Relaxed crystal structures

GaTiSbO6 (P-31m), relaxed in r2SCAN+rVV10:
{"group": "P-31m", "cell": {"a": 4.955, "c": 8.705}, "sites": [["Ga", "2c", "1/3", "2/3", 0], ["Ti", "2d", "1/3", "2/3", 0.5], ["Sb", "2e", 0, 0, 0.2363], ["O", "6k", 0.3338, 0, 0.3805], ["O", "6k", 0.3391, 0, 0.8762]]}

GaTiSbO6 (P42nm), relaxed in r2SCAN+rVV10:
{"group": "P4_2nm", "cell": {"a": 4.588, "c": 9.05}, "sites": [["Ga", "2a", 0, 0, 0], ["Ti", "2a", 0, 0, 0.3317], ["Sb", "2a", 0, 0, 0.6674], ["O", "4c", 0.3048, 0.3048, -0.0011], ["O", "4c", 0.3029, 0.3029, 0.3335], ["O", "4c", 0.3055, 0.3055, 0.6687]]}

GaTiSbO6 (P-31c), relaxed in r2SCAN+rVV10:
{"group": "P-31c", "cell": {"a": 4.941, "c": 8.749}, "sites": [["Sb", "2b", 0, 0, 0], ["Ga", "2c", "1/3", "2/3", 0.25], ["Ti", "2d", "2/3", "1/3", 0.25], ["O", "12i", 0.3364, 0.0036, 0.1282]]}

GaTiSbO6 (Pbcn), relaxed in r2SCAN+rVV10:
{"group": "Pbcn", "cell": {"a": 4.54, "b": 16.647, "c": 4.959}, "sites": [["Ti", "4c", 0, 0.0569, 0.25], ["Sb", "4c", 0, 0.3833, 0.25], ["Ga", "4c", 0, 0.7264, 0.25], ["O", "8d", 0.2645, 0.1267, 0.4174], ["O", "8d", 0.2693, 0.4625, 0.4211], ["O", "8d", 0.2712, 0.7965, 0.4266]]}

GaTiSbO6 (P21/c), relaxed in r2SCAN+rVV10:
{"group": "P2_1/n", "cell": {"a": 5.541, "b": 4.971, "c": 13.587, "beta": 90.3}, "sites": [["Ti", "4e", 0.1597, 0.2607, -0.0028], ["Ga", "4e", 0.676, 0.2521, 0.1676], ["Sb", "4e", 0.349, 0.7477, 0.1656], ["O", "4e", 0.3834, 0.413, 0.0885], ["O", "4e", 0.6201, 0.9192, 0.0908], ["O", "4e", 0.117, 0.9207, 0.0765], ["O", "4e", 0.8873, 0.4229, 0.0751], ["O", "4e", 0.3911, 0.0788, 0.2461], ["O", "4e", 0.6081, 0.5741, 0.2441]]}

GaTiSbO6 (Imm2), relaxed in r2SCAN+rVV10:
{"group": "Imm2", "cell": {"a": 6.489, "b": 19.517, "c": 6.015}, "sites": [["Ti", "2a", 0, 0, 0], ["Ti", "2a", 0, 0, 0.5008], ["Ti", "2b", 0, 0.5, 0.2553], ["Ti", "2b", 0, 0.5, 0.7335], ["Sb", "4d", 0, 0.1668, 0.2452], ["Ga", "4d", 0, 0.1662, 0.7403], ["Ga", "4d", 0, 0.332, 0.487], ["Sb", "4d", 0, 0.3349, 0.0003], ["O", "4d", 0, 0.1018, -0.0043], ["O", "4d", 0, 0.1001, 0.4904], ["O", "4c", 0.1947, 0, 0.2421], ["O", "4c", 0.194, 0, 0.7437], ["O", "4d", 0, 0.4359, 0.4927], ["O", "4d", 0, 0.4359, -0.0083], ["O", "4d", 0, 0.2315, 0.492], ["O", "4d", 0, 0.2322, -0.0074], ["O", "8e", 0.3076, 0.1666, 0.2423], ["O", "8e", 0.3018, 0.1661, 0.744]]}

GaTiSbO6 (Fdd2), relaxed in r2SCAN+rVV10:
{"group": "Fdd2", "cell": {"a": 27.608, "b": 9.208, "c": 6.004}, "sites": [["Ti", "8a", 0, 0, -0.011], ["Ti", "8a", 0, 0, 0.5099], ["Ga", "16b", 0.166, -0.0041, 0.002], ["Sb", "16b", 0.1674, 0.0023, 0.4972], ["O", "16b", 0.0509, 0.1525, -0.0012], ["O", "16b", 0.0502, 0.1502, 0.5002], ["O", "16b", 0.2181, 0.153, 0.0005], ["O", "16b", 0.1161, -0.1549, -0.0015], ["O", "16b", 0.218, 0.154, 0.4996], ["O", "16b", 0.1162, -0.1528, 0.5014]]}

GaTiSbO6 (P321), relaxed in r2SCAN+rVV10:
{"group": "P321", "cell": {"a": 8.493, "c": 4.46}, "sites": [["Ga", "1a", 0, 0, 0], ["Ga", "2d", "1/3", "2/3", 0.5053], ["Sb", "3e", 0.3568, 0, 0], ["Ti", "3f", 0.6945, 0, 0.5], ["O", "6g", 0.1201, -0.1042, 0.767], ["O", "6g", 0.4296, -0.46, 0.7411], ["O", "6g", 0.2237, -0.2176, 0.2681]]}

GaTiSbO6 (Fdd2), relaxed in r2SCAN+rVV10:
{"group": "Fdd2", "cell": {"a": 5.387, "b": 9.744, "c": 16.163}, "sites": [["Ga", "8a", 0, 0, 0], ["Ti", "8a", 0, 0, 0.3323], ["Sb", "8a", 0, 0, 0.6669], ["O", "16b", -0.0025, 0.2052, 0.0011], ["O", "16b", 0.0018, 0.2048, 0.333], ["O", "16b", 0.0024, 0.204, 0.6659]]}

GaTiSbO6 (P21212), relaxed in r2SCAN+rVV10:
{"group": "P2_12_12", "cell": {"a": 13.795, "b": 4.602, "c": 6.008}, "sites": [["Ti", "2a", 0, 0, 0.8892], ["Ti", "2a", 0, 0, 0.3662], ["Ga", "4c", 0.3315, -0.0065, 0.8771], ["Sb", "4c", 0.3352, 0.0021, 0.3716], ["O", "4c", 0.1004, 0.3, 0.8761], ["O", "4c", 0.1017, 0.3042, 0.3757], ["O", "4c", 0.436, 0.3066, 0.8731], ["O", "4c", 0.2318, -0.309, 0.8754], ["O", "4c", 0.4361, 0.3063, 0.3752], ["O", "4c", 0.2328, -0.307, 0.3752]]}

GaTiSbO6 (P212121), relaxed in r2SCAN+rVV10:
{"group": "P2_12_12_1", "cell": {"a": 13.82, "b": 4.608, "c": 6.01}, "sites": [["Ti", "4a", 0.245, 0.0104, 0.1079], ["Ga", "4a", 0.5826, -0.006, 0.1279], ["Sb", "4a", 0.5842, -0.0019, 0.6206], ["O", "4a", 0.3506, 0.2972, 0.1255], ["O", "4a", 0.3521, 0.3034, 0.6264], ["O", "4a", 0.6859, 0.3053, 0.1205], ["O", "4a", 0.4817, -0.3094, 0.1251], ["O", "4a", 0.6856, 0.3034, 0.6276], ["O", "4a", 0.4826, -0.3097, 0.6257]]}

GaTiSbO6 (P21/c), relaxed in r2SCAN+rVV10:
{"group": "P2_1/c", "cell": {"a": 6.008, "b": 4.602, "c": 14.121, "beta": 102.34}, "sites": [["Ga", "4e", 0.0818, 0.0064, 0.1685], ["Ti", "4e", 0.2388, 0.4986, 0.0004], ["Sb", "4e", 0.4141, 0.002, 0.8352], ["O", "4e", 0.0327, 0.6934, 0.064], ["O", "4e", 0.1338, 0.191, 0.7682], ["O", "4e", 0.1992, 0.701, 0.3996], ["O", "4e", 0.3011, 0.1951, 0.1018], ["O", "4e", 0.3666, 0.6933, 0.7327], ["O", "4e", 0.4687, 0.1938, 0.4361]]}
